Relaxed structures: amorphous SiO2/HfO2 with an oxide layer of 50% Be and 50% Nd

Each slab has the added oxide between SiO2 below and HfO2 above. Learned potentials melted, quenched and relaxed it. DFT then relaxed only its middle, for up to 12 steps.

A slab (Be4Hf24Nd4O106Si24), relaxed in r2SCAN:
162
Lattice="10.5 0 0 0 10.5 0 0 0 28" pbc="T T F"
O 7.79 6.24 5.026
O 10.41 6.859 5.017
O 4.939 6.402 5.078
O 6.233 4.165 5.252
O 9.533 4.225 5.357
O 2.525 7.428 5.401
O 0.733 9.463 5.388
O 2.498 0.951 5.566
O 7.831 2.153 5.648
Si 6.339 5.727 5.582
Si 9.263 5.832 5.609
O 10.414 1.648 5.673
Si 0.988 7.881 5.737
O 5.089 1.95 5.81
Si 1.001 0.464 6.014
Si 6.422 2.822 6.119
Si 9.294 2.764 6.082
Si 3.802 6.824 6.193
Si 3.625 1.691 6.478
O 2.949 3.075 6.965
O 3.467 5.588 7.227
O 6.349 5.993 7.188
O 9.305 6.053 7.233
O 4.55 7.909 7.159
O 0.857 7.606 7.339
O 0.977 0.293 7.62
O 1.061 4.887 7.576
O 3.947 0.714 7.712
O 9.174 3.035 7.706
O 6.599 3.22 7.706
O 7.126 8.416 7.663
Si 2.572 4.368 7.839
Si 5.906 7.375 7.894
Si 0.24 6.236 7.969
O 9.079 9.995 8.352
O 6.504 0.295 8.456
Si 7.905 3.385 8.683
Si 7.565 9.588 8.682
Si 0.073 10.407 8.857
Si 4.955 0.576 8.963
O 2.965 4.021 9.374
O 7.807 4.79 9.517
O 5.575 7.271 9.467
O 10.471 6.373 9.568
O 0.898 9.319 9.738
O 0.021 1.234 9.761
O 4.64 9.748 9.826
O 4.611 1.903 9.851
O 8.047 2.261 9.881
O 7.236 9.091 10.2
Si 5.659 8.614 10.408
Si 3.522 2.945 10.505
O 2.155 2.189 11.025
Si 7.525 5.028 11.098
Si 10.228 6.634 11.14
Si 0.705 1.553 11.186
Si 0.893 9.165 11.355
Si 8.421 2.301 11.466
O 6.129 5.57 11.633
O 10.093 8.193 11.583
O 8.77 6.022 11.665
O 4.213 3.599 11.771
O 10.033 2.462 11.878
O 7.734 3.676 11.947
O 5.248 8.355 11.892
O 0.791 0.14 12.011
O 0.952 6.02 11.999
O 2.138 8.367 12.004
O 7.834 1.081 12.315
Be 5.149 4.558 12.41
O 3.545 6.147 12.713
Si 2.133 6.913 12.773
Be 8.327 6.279 13.311
Hf 5.378 7.064 13.328
O 7.35 7.36 13.566
Si 7.5 0.92 13.929
O 5.406 4.847 13.998
O 6.406 10.258 14.11
O 8.47 5.056 14.195
O 1.816 6.984 14.342
O 2.314 2.41 14.471
O 7.034 2.356 14.496
Nd 2.892 4.545 14.731
O 4.844 8.294 14.672
Be 5.031 9.823 14.665
O 8.805 0.397 14.751
Be 2.67 0.989 14.86
O 1.38 0.187 15.189
Nd 0.077 2.084 15.19
O 9.679 7.422 15.237
O 4.071 0.395 15.28
Hf 6.923 4.169 15.257
O 0.671 4.422 15.253
Nd 7.714 8.683 15.419
Hf 9.694 5.523 15.776
Nd 1.145 8.614 15.845
O 6.948 6.089 16.253
O 8.802 3.75 16.47
O 3.108 4.776 16.948
O 5.998 9.393 16.877
O 6.143 3.775 17.114
O 2.988 9.075 17.198
Hf 4.182 0.251 17.299
O 9.638 9.18 17.313
O 0.037 1.957 17.561
O 3.116 1.847 17.748
O 9.717 5.824 17.819
Hf 6.337 5.713 18.081
O 5.76 1.005 18.29
Hf 9.61 3.684 18.398
O 1.211 7.394 18.375
Hf 9.739 0.384 18.547
Hf 2.873 3.645 18.469
O 4.907 7.103 18.518
O 7.617 7.297 18.565
Hf 9.744 7.682 18.708
Hf 6.32 8.891 18.71
O 8.349 2.013 18.833
Hf 6.463 2.693 18.797
Hf 3.075 7.963 18.781
O 0.996 4.181 19.145
O 4.716 4.265 19.203
O 7.764 4.521 19.164
O 4.388 9.585 19.225
O 8.08 9.788 19.257
O 0.781 9.928 19.274
O 2.748 3.164 20.834
O 6.246 3.163 20.834
O 9.746 3.163 20.835
O 2.745 8.414 20.835
O 6.247 8.414 20.837
O 9.746 8.414 20.837
O 2.748 0.439 21.03
O 6.249 0.438 21.03
O 9.746 0.438 21.035
O 2.75 5.689 21.027
O 6.246 5.688 21.03
O 9.748 5.687 21.034
Hf 0.998 4.575 21.318
Hf 4.498 4.574 21.319
Hf 7.996 4.575 21.319
Hf 0.997 9.824 21.322
Hf 4.497 9.826 21.319
Hf 7.997 9.825 21.324
Hf 2.748 1.911 22.417
Hf 6.248 1.909 22.417
Hf 9.747 1.91 22.419
Hf 2.749 7.159 22.417
Hf 6.247 7.159 22.42
Hf 9.748 7.159 22.42
O 0.998 0.762 22.844
O 4.499 0.763 22.844
O 7.996 0.762 22.848
O 0.998 3.201 22.788
O 4.497 3.203 22.79
O 7.993 3.202 22.79
O 1 6.01 22.843
O 4.498 6.012 22.846
O 7.996 6.013 22.844
O 0.997 8.449 22.792
O 4.493 8.453 22.789
O 7.997 8.452 22.795

A slab (Be4Hf24Nd4O106Si24), relaxed in r2SCAN:
162
Lattice="10.5 0 0 0 10.5 0 0 0 28" pbc="T T F"
O 8.519 3.264 5.134
O 7.074 5.351 5.064
O 4.987 6.878 5.223
O 9.658 9.838 5.255
O 0.181 1.954 5.403
O 0.359 4.674 5.415
O 10.15 7.222 5.426
O 5.812 2.971 5.502
O 3.707 4.437 5.538
O 2.232 6.563 5.493
O 7.643 7.976 5.504
Si 7.146 3.866 5.732
Si 6.57 6.749 5.714
Si 9.993 3.36 5.826
Si 3.713 6.039 5.886
Si 9.18 8.419 5.931
Si 0.732 6.16 5.995
Si 0.029 0.477 6.054
O 3.584 1.677 6.147
Si 4.358 3.107 6.236
O 1.559 10.446 6.263
Si 2.772 0.63 7.105
O 6.54 6.491 7.302
O 9.819 3.483 7.437
O 7.267 3.893 7.357
O 9.779 0.637 7.499
O 3.912 6.239 7.49
O 9.44 8.628 7.55
O 0.684 6.24 7.625
O 3.672 9.899 7.707
O 4.418 3.445 7.806
O 2.139 1.494 8.333
Si 8.556 4.02 8.312
Si 5.299 6.483 8.314
O 8.817 5.601 8.635
Si 9.726 9.904 8.575
O 5.271 7.984 8.88
Si 10.272 6.194 8.984
Si 4.51 9.382 9.009
O 5.517 5.237 9.349
O 0.668 10.084 9.343
O 5.596 0.035 9.39
Si 4.843 3.735 9.351
Si 1.348 1.038 9.682
O 8.64 10.225 9.692
O 8.426 3.497 9.831
O 9.935 7.539 9.871
O 5.741 2.53 10.083
O 0.135 5.062 10.119
O 3.542 3.792 10.279
O 3.564 9.124 10.311
O 0.376 2.095 10.418
Si 5.848 1.014 10.66
O 2.479 0.9 10.821
Si 9.233 4.521 10.858
O 8.404 5.857 11.316
Si 9.144 7.336 11.334
Si 8.511 10.155 11.308
O 7.182 0.613 11.535
O 8.029 8.573 11.54
Si 3.338 10.223 11.459
O 4.763 0.491 11.814
Si 3.184 4.254 11.796
Si 0.526 2.777 11.931
O 1.628 3.923 11.96
O 9.615 3.585 12.119
O 3.511 5.764 12.134
O 9.649 0.036 12.336
O 10.161 7.401 12.517
O 2.774 9.736 12.849
O 3.885 3.294 12.947
O 0.88 1.784 13.147
Be 0.142 0.468 13.464
Nd 6.345 9.377 13.724
Be 5.038 3.467 13.922
Be 1.759 9.182 13.883
O 5.923 7.17 14.173
Nd 3.143 6.27 14.279
Nd 3.145 1.308 14.368
O 1.636 7.824 14.411
O 5.477 2.141 14.474
O 1.016 10.295 14.648
Nd 10.095 6.873 14.659
O 5.215 4.771 14.784
O 1.221 5.141 14.943
O 8.174 9.467 14.851
O 4.596 10.041 14.945
O 7.947 5.383 14.991
Si 6.418 5.905 15.002
Be 6.324 2.079 15.683
O 6.665 0.844 16.545
O 3.045 3.3 16.51
O 2.864 0.662 16.635
O 6.535 3.347 16.633
O 10.032 8.469 16.55
O 9.959 3.344 16.656
O 3.121 5.84 16.727
O 6.211 6.023 16.658
O 2.93 8.606 16.726
O 9.938 0.538 16.79
O 9.956 5.83 16.828
O 6.379 8.739 16.782
Hf 8.26 9.744 16.809
Hf 1.237 4.54 16.854
Hf 1.154 9.782 16.894
Hf 8.347 4.507 17.012
Hf 4.607 9.729 16.955
Hf 4.684 4.482 17.086
Hf 2.953 1.923 18.219
Hf 9.994 1.913 18.228
Hf 6.562 1.9 18.316
Hf 2.929 7.194 18.258
Hf 9.987 7.219 18.278
Hf 6.431 7.293 18.286
O 1.261 3.023 18.372
O 8.25 8.293 18.37
O 4.735 3.016 18.46
O 8.249 3.055 18.493
O 1.178 8.334 18.461
O 4.659 8.268 18.535
O 1.245 0.491 18.648
O 4.745 0.506 18.599
O 8.115 5.746 18.633
O 1.267 5.76 18.627
O 8.148 0.506 18.689
O 4.749 5.715 18.716
O 6.465 6.881 20.35
O 2.961 1.634 20.353
O 6.466 1.63 20.353
O 9.963 1.633 20.356
O 2.96 6.884 20.355
O 9.966 6.882 20.35
O 2.964 4.355 20.549
O 6.464 4.353 20.543
O 6.465 9.602 20.546
O 9.963 9.605 20.547
O 9.965 4.353 20.552
O 2.963 9.606 20.552
Hf 1.212 0.22 20.839
Hf 4.715 0.218 20.835
Hf 8.214 0.22 20.837
Hf 1.214 5.47 20.838
Hf 4.714 5.469 20.834
Hf 8.215 5.468 20.833
Hf 2.964 2.882 21.939
Hf 6.464 2.883 21.936
Hf 9.963 2.882 21.942
Hf 2.963 8.133 21.94
Hf 6.464 8.131 21.936
Hf 9.963 8.131 21.936
O 1.213 1.588 22.313
O 4.713 1.586 22.307
O 8.214 1.587 22.312
O 1.212 6.837 22.313
O 4.716 6.835 22.308
O 8.215 6.837 22.306
O 1.214 4.03 22.366
O 4.715 4.028 22.361
O 8.21 4.03 22.363
O 1.211 9.28 22.364
O 4.715 9.277 22.362
O 8.213 9.279 22.363

A slab (Be4Hf24Nd4O106Si24), relaxed in r2SCAN:
162
Lattice="10.5 0 0 0 10.5 0 0 0 28" pbc="T T F"
O 1.726 0.815 5.136
O 8.563 4.352 5.19
O 4.494 1.259 5.335
O 8.873 7.211 5.269
O 9.904 9.843 5.258
O 7.326 1.817 5.46
O 9.898 2.016 5.495
O 2.766 3.223 5.517
O 5.592 3.574 5.741
Si 0.227 0.651 5.798
Si 2.967 1.622 5.829
Si 8.208 5.837 5.846
O 6.58 5.995 5.799
Si 8.563 2.838 5.876
Si 5.797 2.002 6.003
O 1.761 5.754 6.022
Si 9.53 8.482 6.085
Si 2.728 4.519 6.471
Si 5.654 4.928 6.607
O 0.451 7.987 6.639
O 4.114 5.325 6.732
Si 1.43 6.865 7.173
O 8.553 8.902 7.298
O 0.432 0.506 7.414
O 2.876 1.287 7.423
O 8.64 5.703 7.417
O 8.455 3.114 7.489
O 5.712 1.647 7.574
O 2.737 7.598 7.803
O 2.188 3.916 7.886
O 6.353 4.644 8.053
Si 7.969 4.474 8.264
Si 1.719 0.686 8.398
O 0.811 6.047 8.425
O 6.681 10.021 8.716
Si 8.082 9.222 8.796
Si 6.114 1.006 9.003
O 2.272 9.806 9.025
Si 1.594 4.819 9.074
Si 2.747 8.296 9.309
O 1.409 1.63 9.642
O 7.697 7.848 9.63
O 9.188 10.004 9.643
O 7.282 1.896 9.746
O 0.385 4.031 9.744
O 8.371 4.585 9.812
O 4.257 8.099 9.908
O 4.918 0.907 10.095
O 2.802 5.122 10.058
Si 0.691 2.706 10.574
O 1.79 7.727 10.552
O 9.707 2.259 10.984
Si 8.141 1.963 11.103
Si 7.529 7.695 11.238
Si 9.309 9.956 11.265
Si 8.333 4.769 11.401
Si 4.666 7.635 11.417
Si 4.627 1.419 11.623
O 4.64 3.054 11.623
O 0.323 10.206 11.582
O 4.793 6.052 11.695
O 7.548 6.142 11.706
O 1.684 3.15 11.774
O 6.113 8.32 11.79
O 8.194 0.528 11.854
O 7.581 3.342 11.908
Hf 3.383 4.64 11.866
O 8.748 8.539 11.886
Si 2.034 7.484 12.163
O 3.367 0.737 12.338
O 9.609 4.812 12.384
O 3.511 8.199 12.435
O 5.833 1.182 12.723
O 2.117 5.974 12.69
Be 0.694 9.704 12.925
O 0.866 8.153 13.103
Nd 2.04 1.967 13.643
Nd 6.129 3.231 13.81
O 0.576 0.241 14.005
O 3.814 3.936 14.025
Si 9.742 4.679 14.017
Be 0.082 7.457 14.32
O 0.068 3.318 14.366
Nd 5.862 10.147 14.463
O 10.404 5.991 14.647
O 8.249 4.549 14.771
O 7.152 8.365 14.946
O 7.107 1.505 14.961
O 2.483 9.158 15.082
O 10.014 8.462 15.346
Be 6.378 7.277 15.615
Be 0.433 2.916 15.829
Hf 0.772 10.04 15.832
O 1.461 1.567 15.998
Nd 3.29 5.012 16.09
O 4.917 7.157 16.111
O 4.476 10.381 16.541
O 1.362 3.969 16.557
O 9.446 0.085 16.713
Hf 7.991 1.508 16.745
O 6.814 3.389 16.746
O 7.33 6.642 16.716
Hf 3.341 8.53 16.688
Hf 8.466 8.729 16.692
O 4.1 2.929 16.776
O 6.972 10.194 16.769
O 9.561 2.902 16.933
Hf 8.226 4.799 16.903
O 2.075 6.994 17.029
Hf 3.048 1.258 17.35
O 2.046 9.874 17.554
O 9.795 8.068 18.009
O 4.668 5.159 18.085
O 9.81 5.195 18.086
Hf 5.495 3.27 18.307
Hf 0.631 3.501 18.338
Hf 0.587 6.686 18.316
Hf 5.846 6.789 18.303
Hf 5.718 10.192 18.352
O 4.562 8.469 18.462
O 7.133 1.584 18.634
O 4.569 1.406 18.74
O 7.147 5.049 18.747
O 7.129 8.545 18.699
O 1.824 1.914 18.771
O 1.82 5.035 18.874
O 0.713 3.348 20.419
O 5.963 3.348 20.425
O 0.711 6.849 20.42
O 5.96 6.85 20.425
O 0.71 10.347 20.42
O 5.959 10.348 20.426
O 3.242 3.349 20.619
O 8.49 3.349 20.622
O 3.239 6.848 20.619
O 8.488 6.851 20.623
O 3.238 10.349 20.62
O 8.488 10.349 20.623
Hf 2.127 1.599 20.903
Hf 7.377 1.6 20.911
Hf 2.129 5.097 20.904
Hf 7.378 5.099 20.909
Hf 2.126 8.598 20.904
Hf 7.375 8.6 20.912
Hf 4.713 3.347 22.009
Hf 9.965 3.348 22.007
Hf 4.711 6.847 22.01
Hf 9.964 6.849 22.007
Hf 4.71 10.348 22.01
Hf 9.964 10.348 22.007
O 0.759 1.599 22.375
O 3.566 1.599 22.432
O 6.008 1.598 22.382
O 8.818 1.599 22.436
O 0.759 5.096 22.375
O 3.567 5.098 22.433
O 6.008 5.098 22.38
O 8.82 5.101 22.435
O 0.759 8.599 22.378
O 3.566 8.598 22.431
O 6.007 8.598 22.385
O 8.819 8.601 22.436

A slab (Be4Hf24Nd4O106Si24), relaxed in r2SCAN:
162
Lattice="10.5 0 0 0 10.5 0 0 0 28" pbc="T T F"
O 0.976 9.902 5.045
O 9.453 1.031 5.053
O 2.692 1.472 5.065
O 3.424 9.337 5.238
O 3.265 4.152 5.287
O 4.354 6.725 5.311
O 9.105 8.671 5.251
O 8.498 3.562 5.434
Si 9.963 10.041 5.564
O 0.69 3.065 5.683
O 5.934 4.643 5.722
Si 2.359 10.477 5.66
Si 9.647 2.476 5.847
Si 2.338 2.895 5.815
O 8.193 6.123 5.778
Si 4.397 5.188 5.926
Si 4.208 8.184 6.058
Si 7.524 4.675 6.162
O 5.645 8.907 6.336
Si 8.807 7.499 6.384
O 10.143 7.243 7.247
O 9.979 10.101 7.186
O 2.252 0.192 7.292
O 9.347 2.107 7.41
O 2.799 2.696 7.372
O 3.351 7.867 7.411
O 7.481 0.161 7.538
O 3.961 5.355 7.494
O 7.769 8.031 7.491
Si 6.704 9.219 7.521
O 7.533 4.379 7.749
Si 9.003 0.622 7.968
Si 2.952 1.328 8.236
Si 3.072 6.487 8.246
O 1.5 6.109 8.379
O 4.458 0.77 8.5
Si 0.152 6.911 8.688
O 5.921 9.159 8.949
Si 6.892 4.107 9.242
O 9.71 5.764 9.23
O 9.263 0.199 9.494
O 6.546 2.529 9.528
O 2.253 1.453 9.651
O 5.747 5.095 9.717
O 0.16 8.222 9.696
Si 4.989 10.266 9.698
O 3.557 6.638 9.796
O 8.103 4.157 10.339
Si 9.977 9.564 10.394
Be 4.785 5.968 10.464
O 3.786 9.596 10.508
Si 9.008 5.418 10.601
O 5.878 0.507 10.859
Si 1.335 1.376 10.947
O 0.373 2.646 10.894
Si 6.71 1.882 11.02
O 8.07 6.663 10.991
O 0.733 10.333 11.08
O 8.886 9.081 11.495
O 8.205 1.625 11.61
Be 0.386 3.835 11.798
O 10.086 5.145 11.754
Nd 2.964 8.139 11.824
O 4.69 6.428 12.03
Si 8.194 7.758 12.138
O 5.97 2.778 12.208
O 2.199 1.51 12.345
O 6.692 7.889 12.766
Si 8.678 1.623 13.188
O 0.97 3.788 13.236
Si 5.778 6.567 13.235
O 6.626 5.154 13.383
O 10.275 1.566 13.469
O 9.016 7.334 13.455
Si 1.283 2.214 13.566
Si 6.538 3.516 13.567
O 8.155 3.147 13.716
O 3.53 8.961 13.803
O 7.913 0.475 13.93
Nd 4.185 0.876 14.245
Nd 9.734 5.214 14.18
O 5.259 6.949 14.707
O 2.209 2.035 14.814
O 5.646 2.917 14.762
Be 4.594 8.477 14.939
Nd 8.309 9.069 14.951
O 0.66 6.672 15.061
O 0.211 9.489 15.083
O 5.626 9.738 15.064
Be 0.961 8.172 15.308
O 9.671 4.636 16.514
O 4.353 1.16 16.593
O 4.348 8.214 16.641
O 9.643 1.224 16.729
O 4.432 4.708 16.733
O 6.924 4.729 16.695
O 9.584 8.07 16.829
O 1.649 8.203 16.763
O 6.962 8.199 16.779
O 6.873 1.167 16.87
O 1.627 4.608 16.925
O 1.593 1.145 17.045
Hf 5.642 2.979 16.963
Hf 5.562 6.415 16.995
Hf 0.407 6.347 17.147
Hf 0.346 10.009 17.103
Hf 5.632 9.971 17.103
Hf 0.429 2.875 17.208
Hf 3.074 1.172 18.349
Hf 8.276 1.191 18.303
Hf 3.088 4.674 18.307
Hf 8.238 4.666 18.257
Hf 3.016 8.204 18.299
Hf 8.264 8.12 18.367
O 4.204 2.9 18.454
O 4.189 6.474 18.491
O 4.169 9.935 18.539
O 9.376 9.93 18.513
O 9.446 2.979 18.552
O 9.422 6.304 18.565
O 6.893 2.985 18.695
O 6.864 6.41 18.7
O 1.68 2.925 18.82
O 1.682 6.464 18.754
O 1.643 9.831 18.79
O 6.9 9.886 18.777
O 2.804 1.17 20.443
O 8.055 1.169 20.444
O 2.804 4.664 20.441
O 8.053 4.666 20.445
O 2.802 8.169 20.438
O 8.051 8.167 20.443
O 0.276 1.173 20.639
O 5.526 1.165 20.632
O 0.274 4.668 20.637
O 5.525 4.662 20.637
O 0.274 8.169 20.639
O 5.524 8.163 20.635
Hf 1.393 2.92 20.927
Hf 6.643 2.914 20.925
Hf 1.388 6.418 20.922
Hf 6.639 6.414 20.926
Hf 1.39 9.92 20.925
Hf 6.641 9.915 20.925
Hf 4.058 1.164 22.026
Hf 9.307 1.169 22.03
Hf 4.055 4.662 22.026
Hf 9.306 4.666 22.029
Hf 4.053 8.163 22.023
Hf 9.303 8.167 22.029
O 2.763 2.918 22.402
O 8.012 2.917 22.402
O 2.759 6.419 22.394
O 5.2 6.412 22.45
O 8.008 6.42 22.401
O 2.76 9.915 22.398
O 5.202 9.914 22.448
O 8.009 9.918 22.401
O 5.205 2.91 22.451
O 10.455 2.92 22.455
O 10.451 6.416 22.451
O 10.451 9.919 22.45

A slab (Be4Hf24Nd4O106Si24), relaxed in r2SCAN:
162
Lattice="10.5 0 0 0 10.5 0 0 0 29" pbc="T T F"
O 9.097 1.572 5.476
O 8.231 4.339 5.564
O 7.171 6.848 5.566
O 8.261 9.441 5.621
O 0.413 10.182 5.865
Si 9.341 0.075 6.127
O 5.529 4.785 6.236
Si 7.1 5.345 6.246
O 3.192 10.084 6.217
Si 8.939 3.014 6.267
Si 7.196 8.347 6.253
O 5.653 8.899 6.271
O 5.599 0.946 6.45
O 2.897 3.779 6.689
O 10.487 3.394 6.778
Si 4.717 10.113 6.837
Si 1.708 10.411 6.848
O 1.726 1.472 7.287
O 7.702 2.66 7.291
Si 4.393 4.19 7.294
Si 1.526 3.075 7.352
Si 6.295 1.896 7.588
O 9.164 0.213 7.744
O 7.541 5.536 7.806
O 7.702 8.119 7.783
O 5.116 2.912 7.99
O 1.435 9.415 8.105
O 4.487 10.1 8.446
O 4.138 5.215 8.527
Si 7.386 6.855 8.749
O 6.744 0.899 8.78
O 1.603 3.578 8.886
Si 8.28 0.438 9.065
O 5.848 6.997 9.248
O 1.679 7.138 9.357
Si 1.772 8.778 9.519
Si 4.882 5.84 9.795
O 8.282 9.598 9.932
O 3.066 1.21 10.01
O 8.349 6.905 10.017
Si 4.041 10.464 9.962
O 8.957 1.48 10.197
Si 0.907 3.643 10.333
O 3.18 9.085 10.255
O 9.837 4.165 10.43
Be 8.732 8.307 10.461
O 5.568 4.663 10.631
O 0.649 9.252 10.612
Si 2.154 6.351 10.682
O 3.783 6.456 10.857
O 1.786 4.85 10.983
O 5.204 0.127 11.091
Be 2.187 1.378 11.23
O 1.039 2.361 11.236
Si 8.903 1.267 11.81
Si 9.158 4.261 11.894
O 1.58 7.213 11.933
O 9.399 8.075 11.947
O 7.63 4.829 12.025
Si 0.468 8.426 12.001
O 5.894 2.575 12.082
Si 6.076 4.172 12.078
O 7.505 0.591 12.265
Si 5.935 0.953 12.268
O 2.491 0.56 12.482
O 9.021 2.77 12.571
O 9.959 0.564 12.826
O 10.069 5.277 12.788
O 6.123 7.722 12.772
Hf 7.888 7.191 13.106
O 5.306 4.881 13.322
Nd 4.048 6.983 13.38
O 0.933 9.006 13.419
O 5.394 0.497 13.732
Si 2.037 10.15 13.66
Si 0.653 5.039 14.037
O 2.134 5.685 14.16
O 3.362 9.317 14.234
O 0.683 3.438 14.251
Hf 10.278 1.748 14.409
O 7.637 5.852 14.525
O 8.528 8.193 14.694
O 1.392 0.543 14.886
Si 4.565 10.278 14.92
O 6.71 3.06 15.017
Hf 6.104 4.881 15.331
O 10.397 5.756 15.257
O 4.735 6.545 15.57
O 5.519 9.227 15.683
O 8.919 1.45 15.843
O 3.837 0.815 15.884
Be 2.381 1.186 15.984
Nd 7.76 9.791 16.142
Hf 8.777 6.536 16.187
Be 5.391 7.739 16.463
O 7.988 4.768 16.695
Nd 1.838 6.279 16.651
O 1.596 2.138 16.805
Hf 7.475 2.773 16.84
O 7.016 7.555 16.855
O 10.324 7.674 16.916
O 5.683 4.017 17.218
O 6.583 1.031 17.525
O 0.446 4.635 17.665
O 4.877 7.868 18.001
O 3.141 4.946 18.125
Hf 1.92 3.25 18.314
O 1.98 7.922 18.272
O 8.513 9.234 18.395
O 8.657 2.966 18.523
O 8.657 6.53 18.726
O 3.721 2.553 18.919
Hf 6.902 7.805 18.883
Hf 10.366 7.997 18.864
O 3.509 10.314 18.876
Hf 5.115 0.996 18.967
Hf 4.898 4.344 18.968
Hf 9.635 4.672 19.122
Nd 9.159 0.858 19.326
Hf 3.507 8.477 19.281
O 6.052 2.728 19.643
O 0.486 2.804 19.623
O 5.944 6.099 19.592
O 6.041 9.661 19.613
O 0.393 9.776 19.621
O 0.496 6.218 19.685
O 2.272 0.974 21.209
O 7.524 0.982 21.216
O 2.274 4.478 21.21
O 7.524 4.472 21.216
O 2.274 7.976 21.214
O 7.523 7.976 21.215
O 4.996 0.977 21.405
O 10.245 0.976 21.405
O 4.997 4.475 21.409
O 10.247 4.477 21.407
O 4.997 7.976 21.409
O 10.245 7.977 21.408
Hf 0.861 2.727 21.691
Hf 6.114 2.726 21.701
Hf 0.862 6.227 21.697
Hf 6.111 6.225 21.698
Hf 0.861 9.726 21.695
Hf 6.111 9.728 21.696
Hf 3.525 0.975 22.794
Hf 8.777 0.976 22.799
Hf 3.524 4.474 22.797
Hf 8.777 4.475 22.8
Hf 3.526 7.975 22.798
Hf 8.776 7.976 22.799
O 2.231 2.727 23.164
O 4.672 2.724 23.223
O 7.482 2.729 23.179
O 9.925 2.725 23.22
O 2.231 6.226 23.172
O 4.672 6.224 23.223
O 7.482 6.227 23.171
O 9.923 6.226 23.223
O 2.231 9.73 23.169
O 4.672 9.726 23.22
O 7.481 9.73 23.169
O 9.923 9.726 23.223

A slab (Be4Hf24Nd4O106Si24), relaxed in r2SCAN:
162
Lattice="10.5 0 0 0 10.5 0 0 0 29" pbc="T T F"
O 8.393 4.509 5.332
O 8.244 7.063 5.321
O 7.973 9.884 5.406
O 0.347 5.81 5.543
O 7.394 2.097 5.674
O 5.726 4.216 5.806
O 3.001 4.612 5.835
Si 9.213 5.822 5.858
O 9.852 1.128 6.01
Si 7.237 3.66 6.11
Si 8.248 0.815 6.182
Si 8.273 8.459 6.163
O 0.649 3.451 6.253
Si 1.443 4.853 6.346
O 4.195 2.248 6.443
Si 4.308 3.884 6.53
O 9.821 8.393 6.599
Si 0.405 1.994 6.89
O 1.873 1.411 7.141
O 1.326 9.439 7.41
Si 3.43 1.327 7.53
O 9.158 5.789 7.485
O 7.431 8.527 7.578
O 3.8 10.243 7.635
O 7.784 0.582 7.736
O 7.485 3.846 7.723
O 1.698 5.361 7.877
Si 0.031 8.687 8.002
O 4.382 4.26 8.134
O 3.086 7.684 8.197
O 10.147 2.132 8.285
Si 2.68 9.255 8.257
Si 8.338 4.94 8.581
Si 7.905 9.722 8.617
Si 1.965 6.646 8.816
O 0.535 7.417 8.873
O 9.495 9.501 8.946
O 3.798 1.893 9.002
O 7.276 5.887 9.296
Si 4.419 3.288 9.44
O 9.525 4.376 9.637
Si 9.787 2.669 9.762
O 2.419 9.695 9.787
O 5.857 3.042 10.048
O 7.069 9.61 10.016
O 8.303 2.275 10.259
O 2.399 6.197 10.298
O 5.051 5.79 10.649
O 3.418 3.839 10.654
O 0.427 2.334 10.768
Si 6.67 5.884 10.792
O 9.604 6.762 10.926
Be 10.055 5.34 11
Si 7.09 2.958 11.103
Si 3.567 5.438 11.077
Si 2.203 9.557 11.411
O 7.346 4.559 11.472
O 6.899 7.3 11.462
Si 7.19 8.887 11.492
O 0.721 8.881 11.592
Si 9.932 7.983 11.912
O 3.262 8.496 11.986
O 8.703 9.06 12.022
O 2.326 0.49 12.142
O 0.431 4.781 12.114
Nd 1.899 2.649 12.339
O 6.801 2.117 12.392
O 3.323 5.476 12.691
O 6.188 9.416 12.665
Be 3.273 7.933 13.347
O 10.056 7.287 13.396
O 5.834 5.494 13.685
Hf 0.875 5.718 13.831
O 4.176 3.38 13.941
Si 4.375 4.979 13.916
O 2.114 7.268 14.199
Si 5.911 8.774 14.184
Nd 5.828 1.646 14.278
O 4.505 7.948 14.301
O 1.525 3.796 14.471
O 7.05 7.663 14.616
Be 6.741 6.106 14.741
O 5.935 10.057 15.131
O 3.689 5.386 15.386
O 3.574 1.561 15.458
Nd 9.21 7.958 15.513
O 10.459 5.844 15.559
Hf 2.863 3.485 15.917
O 2.948 9.415 15.948
O 7.196 5.37 15.998
Hf 3.05 7.451 16.033
O 6.823 2.7 16.05
Be 7.76 3.983 16.435
Si 3.396 0.33 16.488
O 10.159 9.762 16.476
O 9.196 3.842 17.25
O 2.193 0.838 17.482
O 1.715 4.099 17.491
O 9.183 6.89 17.482
O 1.743 6.977 17.49
O 4.661 0.418 17.562
O 4.2 3.574 17.587
Hf 0.092 5.42 17.583
O 4.3 7.407 17.601
Hf 5.832 2.35 17.824
Nd 6.106 6.035 18.019
O 7.077 8.234 18.117
Hf 0.479 10.312 18.085
O 6.935 3.832 18.494
O 7.428 1.199 18.561
O 10.178 1.438 18.93
Hf 8.717 2.788 18.954
O 2.217 9.32 19.198
Hf 6.636 9.848 19.197
Hf 3.388 0.557 19.345
Hf 2.963 4.051 19.31
Hf 3.092 7.386 19.264
Hf 8.624 7.386 19.324
O 10.076 8.966 19.313
O 9.825 5.497 19.513
O 4.454 5.606 19.542
O 5.007 1.856 19.647
O 2.33 2.176 19.721
O 1.911 5.801 19.906
O 4.858 9.239 19.855
O 7.112 6.374 20.513
O 7.76 8.955 20.464
O 8.845 3.197 20.964
O 3.702 3.784 21.226
O 9.467 7.35 21.159
O 6.333 0.402 21.335
O 6.23 3.849 21.345
Hf 10.127 9.314 21.3
O 3.719 0.404 21.386
O 9.04 0.507 21.363
O 3.769 7.254 21.35
O 0.948 3.877 21.569
Hf 0.278 5.873 21.552
Hf 5.21 2.131 21.721
Hf 10.377 2.075 21.828
Hf 5.316 5.664 21.752
O 1.02 0.218 21.893
O 1.041 7.821 22.099
Hf 5.116 9.343 22.064
Hf 7.891 7.085 22.423
O 5.915 7.612 22.553
Hf 7.802 3.777 22.747
O 9.194 5.51 22.759
Hf 7.67 0.464 22.9
Hf 2.496 3.88 22.871
O 8.63 8.985 22.862
Hf 2.595 0.6 23.032
Hf 2.736 7.226 23.008
O 6.563 2.216 23.23
O 6.764 5.451 23.249
O 3.842 2.201 23.262
O 3.921 5.492 23.271
O 1.466 5.635 23.313
O 9.038 2.134 23.381
O 1.365 2.21 23.434
O 3.297 9.181 23.457
O 6.053 10.021 23.639
